Relaxed structures from a DFT study of the aqueous oxidation of the Si-H bond of Si(SiH3)2(OH)-H (a cluster model of silicon) by H2O2; 3 further explicit waters

They can include metastable forms and fragments. Learned potentials proposed many of the starting structures.

The reactants' complex (16 H, 6 O and 3 Si atoms, singlet), relaxed in B3LYP-D4 in a continuum of water:
25
pbc="F F F"
O 0.703 -0.21 1.238
Si 1.054 -1.677 0.52
Si -0.88 -2.86 -0.115
Si 2.424 -1.293 -1.354
H 1.81 -2.513 1.496
O -2.649 0.359 0.506
O -1.814 0.614 1.652
O 0.898 2.169 -0.102
O -1.231 3.194 1.324
O -1.085 0.964 -1.598
H -0.249 0.022 1.419
H -0.469 -4.233 -0.517
H -1.852 -2.966 1.005
H -1.552 -2.217 -1.273
H 1.652 -0.614 -2.43
H 3.59 -0.437 -1.004
H 2.929 -2.589 -1.881
H -2.041 0.523 -0.273
H -1.68 1.608 1.628
H 1.053 1.348 0.421
H 1.77 2.512 -0.347
H -0.961 3.674 2.122
H -0.395 3.006 0.836
H -0.304 1.422 -1.208
H -0.722 0.195 -2.063

The products' complex (16 H, 6 O and 3 Si atoms, singlet), relaxed in B3LYP-D4 in a continuum of water:
25
pbc="F F F"
O -1.124 -0.671 0.379
Si -0.466 0.406 -0.706
Si -0.594 -0.437 -2.9
Si -1.621 2.424 -0.339
H 1.401 1.004 0.468
O 1.162 0.596 -0.413
O 2.435 -1.897 -0.436
O -0.547 0.133 2.991
O 0.036 -3.078 0.197
O 1.604 1.556 2.049
H -0.778 -1.608 0.327
H 0.165 -1.711 -3.016
H -2.011 -0.696 -3.269
H -0.028 0.539 -3.87
H -3.067 2.264 -0.65
H -1.071 3.498 -1.207
H -1.489 2.85 1.081
H 2.1 -0.971 -0.421
H 3.081 -1.944 0.285
H -0.856 -0.193 2.114
H -1.28 0.67 3.33
H -0.266 -3.597 -0.564
H 0.945 -2.769 -0.044
H 0.834 1.123 2.496
H 1.436 2.508 2.116

An intermediate (16 H, 6 O and 3 Si atoms, singlet), relaxed in B3LYP-D4 in a continuum of water:
25
pbc="F F F"
O 0.265 0.256 -1.797
Si 0.623 -0.43 0.468
Si 0.776 -2.497 -0.626
Si -1.502 0.528 0.767
H 1.748 0.502 0.228
O 2.175 -1.454 2.336
O 0.872 -0.829 2.164
O 0.452 3 -1.851
O -2.085 -0.428 -3.061
O 0.612 1.102 4.169
H -0.57 0.015 -2.267
H -0.413 -2.714 -1.492
H 1.988 -2.562 -1.486
H 0.842 -3.62 0.348
H -1.962 0.442 2.179
H -1.477 1.962 0.374
H -2.498 -0.173 -0.086
H 2.721 -0.714 2.661
H 0.343 1.238 -1.866
H 0.022 3.297 -1.032
H 1.368 3.311 -1.771
H -2.68 -0.775 -2.377
H -1.966 -1.168 -3.678
H -0.335 1.299 4.221
H 0.679 0.411 3.474
